Relaxed point defects in MgLu2SiC (Cmcm)

Each is one defect in a periodic cell, named by the atoms that it adds and removes. Nearby atoms may have rearranged, and its site needn't be the most stable one. Unless it was free, the lattice is the bulk crystal's, which may come from another functional.

One interstitial He atom (C4HeLu8Mg4Si4), relaxed in r2SCAN with the lattice free:
21
Lattice="-1.7386 -6.2649 0 -6.964 0.0026 0 10.4459 -0.0039 -8.7021" pbc="T T T"
C 3.56 -0.077 -8.68
C 7.06 -0.077 -8.665
Lu 8.796 -1.693 -8.408
Lu 5.312 -1.641 -8.294
Mg 1.954 -5.547 -6.517
Mg 5.191 -5.506 -6.517
Si 0.117 -3.363 -6.517
Si 3.551 -3.26 -6.517
He 1.782 -0.667 -6.517
Lu -1.652 -1.638 -4.739
Lu 1.833 -1.691 -4.626
C 0.096 -0.075 -4.369
C 3.56 -0.077 -4.354
Lu 0.095 -4.765 -3.957
Lu -3.393 -4.768 -3.947
Si -1.649 -3.115 -2.202
Mg -3.393 -0.751 -2.161
Mg 0.089 -0.752 -2.171
Si -5.131 -3.113 -2.129
Lu -6.875 -4.767 -0.385
Lu -3.387 -4.763 -0.375
